Relaxed structures from a DFT study of a free-standing (010) film of 8 cation layers cut from polar orthorhombic (Pca21) Hf0.5Zr0.5O2; polar axis c, Hf and Zr in alternate planes, in-plane lattice relaxed, with areas as cut, bare

They can include metastable forms, forms that only their symmetry keeps from distorting, and reference structures, such as a clean host or a free molecule. Many lattices were held, and may come from another functional. Learned potentials proposed many of the starting structures, and made any amorphous part.

A film (8 Hf, 32 O and 8 Zr atoms), relaxed in r2SCAN+rVV10 with the lattice free:
48
Lattice="5.1017 0.0016 0 -0.0173 5.2211 0 0 0 33.3" pbc="T T F"
O 4.575 0.788 7.017
O 2.014 1.755 7.004
Zr 3.669 2.255 7.959
Hf 1.118 0.327 8.053
O 4.99 3.818 8.831
O 2.419 4.026 8.83
O 2.49 1.3 9.434
O 5.055 1.327 9.433
Hf 1.195 2.84 10.264
Zr 3.732 4.998 10.273
O 3.069 3.269 11.224
O 0.531 4.536 11.246
O 3.118 0.646 12.025
O 0.579 1.938 12.003
Hf 1.242 0.19 12.973
Zr 3.785 2.438 12.965
O 5.061 3.855 13.927
O 2.491 3.993 13.927
O 5.069 1.241 14.343
O 2.499 1.384 14.346
Hf 1.225 2.792 15.295
Zr 3.77 5.058 15.309
O 3.073 3.277 16.272
O 0.531 4.516 16.301
O 3.082 0.666 17.028
O 0.539 1.905 16.999
Hf 1.234 0.181 18.004
Zr 3.779 2.447 17.991
O 5.061 3.852 18.957
O 2.491 3.995 18.954
O 5.07 1.245 19.373
O 2.5 1.383 19.373
Hf 1.233 2.801 20.327
Zr 3.776 5.049 20.335
O 3.11 3.257 21.275
O 0.571 4.549 21.297
O 3.078 0.659 22.075
O 0.54 1.926 22.054
Hf 1.204 0.23 23.036
Zr 3.741 2.389 23.027
O 2.482 3.912 23.866
O 5.047 3.938 23.867
O 4.999 1.208 24.469
O 2.428 1.416 24.47
Hf 1.11 2.939 25.247
Zr 3.661 4.867 25.341
O 4.567 3.4 26.283
O 2.007 4.367 26.296
